Relaxed structures from a DFT study of one Co atom on free-standing graphene with a divacancy whose 4 rim atoms are replaced by O

They can include metastable forms and reference structures, such as a clean host or a free molecule. Learned potentials proposed many of the starting structures, and made any amorphous part.

A slab (C66CoO4, net moment 1 μB), relaxed in r2SCAN+rVV10:
71
Lattice="14.7285 0 0 -7.3642 12.7552 0 0 0 14" pbc="T T F"
O 13.339 2.051 5.938
C 12.817 2.459 7.081
Co -0.455 1.135 7.3
C 11.632 1.718 7.528
C -1.819 3.877 7.512
C 11.612 0.332 7.636
C 11.686 4.586 7.642
O 5.487 12.395 7.6
C 10.429 2.453 7.694
C 10.445 3.881 7.676
C -0.594 4.557 7.705
C -3.056 6.012 7.736
C 6.75 10.292 7.749
C 5.533 10.986 7.712
O 7.955 10.964 7.734
C 9.203 0.344 7.835
C 9.211 1.758 7.822
C 9.228 4.6 7.769
C -0.604 5.988 7.783
C 9.22 6.026 7.778
C -1.831 6.718 7.765
C 7.989 6.744 7.809
C 10.442 6.735 7.77
C -1.842 8.146 7.815
C -4.295 8.16 7.798
C 5.529 8.16 7.829
C 7.974 8.155 7.792
C -3.077 8.873 7.824
C 4.303 8.861 7.828
C 6.747 8.872 7.794
C 9.198 8.879 7.791
C -5.559 10.279 7.805
C 4.306 10.275 7.776
C 3.062 10.961 7.806
C 3.058 12.377 7.775
C 6.759 0.349 7.937
C 6.777 1.77 7.948
C 7.993 2.48 7.885
C 0.653 3.841 7.888
C 7.998 3.897 7.855
C 1.859 4.592 7.944
C 6.774 4.615 7.899
C 1.854 6.014 7.898
C 4.316 6.033 7.918
C 6.764 6.032 7.86
C 0.619 6.712 7.858
C 3.078 6.729 7.9
C 5.54 6.739 7.873
C 0.613 8.13 7.863
C 3.071 8.146 7.866
C -0.617 8.847 7.854
C 1.84 8.841 7.865
C -3.101 10.296 7.872
C -0.623 10.265 7.884
C 1.841 10.26 7.853
C -4.356 11.033 7.883
C -1.856 10.983 7.904
C 0.607 10.972 7.881
C -1.832 12.397 7.947
C 0.614 12.388 7.892
C 4.315 0.366 7.993
C 4.352 1.79 8.028
C 0.707 2.425 8.003
C 3.145 2.505 8.048
C 5.562 2.49 7.991
C 3.104 3.914 8.007
C 5.553 3.911 7.967
C 4.327 4.622 7.974
C -4.276 12.453 7.975
O 1.929 0.417 8.057
C 1.936 1.821 8.062

A slab (C66CoO4, net moment 3 μB), relaxed in r2SCAN+rVV10:
71
Lattice="14.7285 0 0 -7.3642 12.7552 0 0 0 14" pbc="T T F"
O -0.015 1.937 6.007
C 0.813 2.513 6.888
O 1.957 0.438 7.194
C 1.972 1.82 7.28
C 0.665 3.898 7.303
Co 14.096 1.085 7.448
C -0.597 4.554 7.447
C -4.286 12.459 7.507
C 3.122 2.509 7.634
C -1.831 3.808 7.608
C 1.855 4.612 7.576
C -0.619 5.979 7.58
C -4.377 11.037 7.604
C 4.29 0.368 7.687
C 12.854 2.397 7.737
C 3.09 3.923 7.686
C 11.667 4.563 7.726
C -3.076 5.995 7.693
C 1.837 6.025 7.7
C -1.852 6.708 7.652
C 0.601 6.714 7.655
C 10.424 6.727 7.742
C -1.862 8.135 7.688
C 0.59 8.131 7.742
C -4.315 8.156 7.709
C -0.638 8.844 7.731
C -3.099 8.868 7.688
C 9.177 8.884 7.735
C -5.581 10.281 7.677
C -3.122 10.295 7.677
C -1.881 10.983 7.746
O 7.935 10.975 7.743
C 4.323 1.794 7.751
C 4.302 4.625 7.83
C 9.196 6.026 7.825
C 3.059 6.737 7.817
C 7.95 8.162 7.815
C 1.815 8.842 7.836
C 6.728 8.878 7.85
C -0.645 10.264 7.788
C 6.73 10.303 7.836
C -1.86 12.396 7.794
C 6.727 0.35 7.895
C 11.624 1.738 7.913
C 6.743 1.773 7.924
C 5.528 2.493 7.873
C 10.4 2.464 7.931
C 5.526 3.914 7.894
C 7.971 3.904 7.935
C 10.428 3.881 7.853
C 6.747 4.62 7.925
C 9.2 4.609 7.881
C 4.292 6.04 7.858
C 6.742 6.039 7.901
C 5.517 6.747 7.893
C 7.966 6.749 7.855
C 3.05 8.153 7.861
C 5.507 8.166 7.889
C 4.281 8.867 7.901
C 1.815 10.259 7.9
C 4.281 10.283 7.933
C 0.578 10.97 7.878
C 5.516 10.992 7.912
C 0.583 12.39 7.931
C 9.166 0.349 7.981
C 11.568 0.333 7.983
C 9.178 1.762 7.974
C 7.958 2.483 7.958
C 3.036 10.958 7.959
C 3.03 12.38 7.993
O 5.463 12.417 7.959

A slab (C66CoO4), relaxed in r2SCAN+rVV10:
71
Lattice="14.7285 0 0 -7.3642 12.7552 0 0 0 14" pbc="T T F"
C 3.085 3.926 6.838
C 5.541 3.903 6.846
C 1.857 4.632 6.835
C 4.316 4.617 6.824
C 6.767 4.598 6.849
C 1.838 6.044 6.822
C 4.299 6.022 6.811
C 6.755 6.008 6.842
C 0.607 6.747 6.841
C 3.062 6.734 6.811
C 5.523 6.711 6.823
C 3.046 8.139 6.825
C 5.505 8.124 6.836
C 0.594 8.158 6.849
C 4.277 8.83 6.838
C 1.821 8.853 6.846
C 9.212 0.344 6.903
C 4.287 0.379 6.925
C 6.75 0.359 6.893
C 11.75 1.715 6.944
C 1.878 1.849 6.93
C 4.319 1.8 6.901
C 6.773 1.771 6.885
C 9.242 1.756 6.902
C 10.486 2.447 6.914
C 0.67 2.543 6.917
C 3.098 2.525 6.885
C 5.54 2.486 6.876
C 8.005 2.473 6.885
C 12.925 2.505 6.945
C -1.816 3.894 6.911
C 0.639 3.94 6.872
C 8.002 3.884 6.872
C 10.464 3.871 6.9
C -0.6 4.634 6.884
C 9.225 4.588 6.882
C 11.674 4.6 6.899
C -3.067 6.024 6.889
C -0.619 6.036 6.866
C 9.216 6.006 6.88
C -1.854 6.75 6.879
C 7.981 6.72 6.867
C 10.428 6.731 6.889
C 7.962 8.122 6.885
C -4.312 8.155 6.9
C -1.864 8.168 6.883
C 6.723 8.816 6.872
C -3.103 8.885 6.901
C -0.64 8.871 6.873
C 9.178 8.861 6.912
C 4.263 10.23 6.884
C 6.691 10.212 6.917
C -5.563 10.251 6.945
C -3.125 10.308 6.915
C -0.644 10.283 6.885
C 1.822 10.27 6.876
C 5.483 10.906 6.928
C -4.388 11.041 6.945
C -1.881 11 6.903
C 0.588 10.984 6.885
C 3.043 10.956 6.9
C -1.851 12.412 6.904
C 0.612 12.397 6.893
C 3.074 12.377 6.924
C 11.65 0.301 6.961
O 1.888 0.466 7.042
O -0.538 1.846 6.989
O 7.899 10.91 6.987
O 5.474 12.29 7.039
C -4.289 12.454 6.963
Co -0.002 0 7.189

A slab (C66CoO4), relaxed in r2SCAN+rVV10:
71
Lattice="14.7285 0 0 -7.3642 12.7552 0 0 0 14" pbc="T T F"
C 6.595 10.131 6.078
C 5.473 10.779 6.076
C 6.751 8.788 6.411
C 4.233 10.242 6.409
C 5.503 8.101 6.459
C 4.262 8.817 6.458
C 4.285 6.002 6.733
C 3.054 6.713 6.732
C 5.509 6.702 6.651
C 3.047 8.123 6.65
C 1.833 8.852 6.75
C 4.294 4.595 6.832
C 6.753 4.604 6.843
C 1.831 6.017 6.832
C 6.747 6.015 6.75
C 7.974 6.736 6.815
C 7.971 8.15 6.772
C 0.608 8.151 6.843
C 1.844 10.275 6.814
C 3.07 10.979 6.771
C 5.524 2.482 6.931
C 3.062 3.894 6.899
C 5.525 3.897 6.864
C 7.986 3.897 6.922
C 1.839 4.6 6.899
C 9.209 4.61 6.941
C -0.615 6.026 6.931
C 9.205 6.028 6.915
C 0.611 6.734 6.864
C 10.425 6.749 6.94
C -0.62 8.866 6.921
C -0.614 10.281 6.941
C 0.616 10.987 6.915
C 0.63 12.404 6.941
C 4.29 0.37 7.023
C 6.759 0.359 6.963
C 9.235 0.353 6.98
C 1.838 1.772 7.033
C 4.299 1.787 6.97
C 6.762 1.773 6.955
C 9.232 1.773 7.015
C 0.614 2.479 7.034
C 3.058 2.485 6.968
C 7.995 2.479 6.966
C 10.462 2.485 7.041
C -1.827 3.902 7.023
C 0.622 3.892 6.968
C 10.444 3.9 6.991
C -0.604 4.618 6.97
C 11.663 4.612 6.995
C -3.07 6.034 6.963
C -1.848 6.744 6.954
C -4.314 8.176 6.979
C -1.853 8.164 6.966
C -3.082 8.883 7.014
C 9.177 8.882 7.009
C -3.08 10.304 7.04
C -1.847 10.996 6.991
Co 6.779 11.746 7.045
C -1.84 12.407 6.995
C 3.101 12.39 7.009
O 1.871 0.393 7.104
O -0.597 1.818 7.107
C 12.92 2.504 7.114
C -4.294 12.443 7.113
C 11.705 1.777 7.16
C -4.315 11.026 7.159
C 11.67 0.354 7.359
C -5.531 10.286 7.358
O 8.217 10.896 7.922
O 5.324 12.564 7.924

A slab (C66CoO4), relaxed in r2SCAN+rVV10:
71
Lattice="14.7285 0 0 -7.3642 12.7552 0 0 0 14" pbc="T T F"
Co -0.001 0.001 6.963
C 9.212 0.344 7.013
C 11.65 0.302 7
C 4.288 0.379 7.019
C 6.75 0.359 7.02
O 1.887 0.463 7.01
C 11.749 1.716 7.011
O -0.539 1.848 7.03
C 4.319 1.8 7.024
C 6.773 1.771 7.021
C 9.242 1.756 7.014
C 1.879 1.851 7.029
C 10.486 2.448 7.014
C 0.671 2.545 7.034
C 3.099 2.527 7.031
C 5.54 2.486 7.024
C 8.005 2.473 7.018
C 12.924 2.506 7.02
C -1.817 3.895 7.026
C 0.639 3.941 7.037
C 3.086 3.927 7.037
C 5.541 3.903 7.028
C 8.002 3.884 7.02
C 10.464 3.871 7.017
C -0.6 4.635 7.034
C 1.857 4.633 7.037
C 4.316 4.617 7.034
C 6.768 4.598 7.024
C 9.225 4.588 7.018
C 11.673 4.601 7.02
C -3.067 6.025 7.02
C -0.62 6.036 7.031
C 1.838 6.045 7.035
C 4.299 6.022 7.032
C 6.755 6.008 7.023
C 9.216 6.006 7.017
C 0.607 6.748 7.032
C 3.062 6.734 7.033
C 5.523 6.711 7.026
C 7.981 6.719 7.017
C 10.428 6.731 7.016
C -1.855 6.75 7.024
C 3.046 8.138 7.026
C 5.504 8.122 7.021
C 7.962 8.121 7.013
C -4.312 8.155 7.014
C -1.864 8.168 7.022
C 0.594 8.158 7.027
C 4.276 8.828 7.02
C 6.723 8.814 7.013
C -3.103 8.885 7.018
C -0.64 8.871 7.023
C 1.821 8.852 7.023
C 9.178 8.86 7.01
C -5.562 10.25 7.005
C 4.262 10.229 7.009
C 6.69 10.211 7.003
C -3.124 10.308 7.016
C -0.643 10.283 7.02
C 1.821 10.27 7.015
C 5.482 10.905 6.999
O 7.9 10.908 6.988
C -4.388 11.04 7.011
C -1.88 11 7.019
C 0.588 10.984 7.017
C 3.042 10.956 7.006
O 5.474 12.292 6.977
C -1.85 12.412 7.02
C 0.612 12.397 7.017
C 3.074 12.377 7.005
C -4.288 12.454 7.014

A slab (C66CoO4, net moment 2 μB), relaxed in r2SCAN+rVV10:
71
Lattice="14.7285 0 0 -7.3642 12.7552 0 0 0 14" pbc="T T F"
O -0.2 1.65 5.865
C 0.706 2.415 6.462
C 0.616 3.844 6.715
O 1.916 0.397 6.765
C 1.916 1.775 6.754
C -0.619 4.56 6.838
C 11.597 0.496 6.904
C 3.091 2.494 6.925
C 3.062 3.907 6.921
C 1.827 4.587 6.866
C -0.619 5.99 6.902
C 1.829 6.016 6.938
C 0.606 6.724 6.932
C -4.299 12.445 6.927
C 4.29 0.363 6.981
C 6.736 0.36 7.034
C 9.194 0.377 7.024
Co 13.448 0.739 7.001
C 4.303 1.786 6.987
C 6.718 1.778 7.023
C 9.132 1.796 7.003
C 11.489 1.87 7.009
C 5.504 2.493 7.012
C 7.92 2.5 7.01
C 10.299 2.557 7.01
C -1.86 3.853 6.972
C 5.501 3.913 7.001
C 7.939 3.92 7.003
C 10.375 3.949 7.012
C 4.28 4.619 6.977
C 6.718 4.625 7
C 9.16 4.646 6.999
C 11.635 4.604 6.987
C -3.079 6.021 6.964
C 4.281 6.032 6.997
C 6.726 6.035 6.996
C 9.184 6.048 6.98
C -1.847 6.724 6.955
C 3.055 6.739 6.997
C 5.505 6.739 7.017
C 7.957 6.742 6.985
C 10.42 6.742 6.969
C -1.844 8.149 6.982
C 0.616 8.148 6.999
C 7.969 8.136 7.008
C -4.298 8.158 6.979
C -3.08 8.873 6.991
C -0.616 8.859 7
C 9.195 8.859 7.015
C -3.102 10.294 6.999
C -0.616 10.278 7.018
C -4.363 11.022 6.997
C -1.86 10.986 7.008
C 0.617 10.993 7.047
C -1.85 12.399 7.02
C 0.61 12.411 7.042
C 3.096 12.44 7.037
C 12.734 2.463 7.107
C 3.069 8.163 7.057
C 5.512 8.15 7.072
C 6.75 8.831 7.068
C 1.844 8.868 7.066
C 4.305 8.88 7.129
C -5.562 10.256 7.067
C 1.867 10.296 7.099
C 6.785 10.208 7.239
O 7.978 10.898 7.227
C 3.105 11.011 7.164
C 4.343 10.3 7.283
C 5.627 10.935 7.535
O 5.837 12.101 8.135

A slab (C66CoO4, net moment 3 μB), relaxed in r2SCAN+rVV10:
71
Lattice="14.7285 0 0 -7.3642 12.7552 0 0 0 14" pbc="T T F"
O -0.658 1.816 6.043
C 12.86 2.571 6.015
C -1.842 3.942 6.005
C 10.427 3.926 6.021
C -0.607 4.647 6.043
C 9.193 4.622 6.038
C 11.645 4.643 6.015
C 9.218 1.783 6.145
C 11.671 1.82 6.085
C 0.603 2.482 6.093
C 7.973 2.483 6.12
C 10.43 2.517 6.065
C 0.599 3.906 6.073
C 3.045 3.902 6.122
C 5.506 3.897 6.107
C 7.969 3.9 6.065
C 1.826 4.614 6.108
C 4.28 4.604 6.116
C 6.737 4.602 6.078
C 1.829 6.037 6.146
C 4.28 6.017 6.148
C 6.737 6.013 6.106
C 9.2 6.029 6.07
C -3.074 6.055 6.064
C -0.613 6.054 6.1
C 7.969 6.721 6.122
C -1.847 6.769 6.118
C 10.424 6.755 6.097
C 1.807 1.776 6.171
C 4.271 1.789 6.192
C 6.744 1.778 6.178
C 3.039 2.489 6.159
C 5.502 2.482 6.152
C 3.06 6.737 6.188
C 5.51 6.717 6.172
C 0.614 6.762 6.166
C 7.972 8.115 6.242
C -4.3 8.168 6.198
C -1.847 8.182 6.207
C -3.087 8.893 6.247
O 1.828 0.396 6.26
C 4.259 0.366 6.268
C 6.75 0.364 6.258
C 9.246 0.37 6.272
C 11.715 0.426 6.264
C 5.511 8.118 6.311
C 0.618 8.178 6.257
C 3.065 8.152 6.3
C -0.614 8.886 6.265
C 1.85 8.878 6.344
C 9.191 8.856 6.305
C -3.113 10.312 6.318
C -0.612 10.3 6.308
C -1.865 11.005 6.308
C 0.629 11.005 6.345
C -4.329 12.448 6.323
C -1.856 12.414 6.291
C 0.635 12.422 6.305
C 4.298 8.843 6.422
C 6.752 8.797 6.361
C 1.878 10.302 6.417
C -4.382 11.027 6.391
C 3.151 12.437 6.391
C -5.568 10.237 6.486
C 3.122 10.996 6.55
Co 13.472 0.01 6.56
C 6.775 10.138 6.714
C 4.322 10.231 6.693
O 7.964 10.842 6.796
C 5.596 10.795 7.107
O 5.679 11.796 7.995
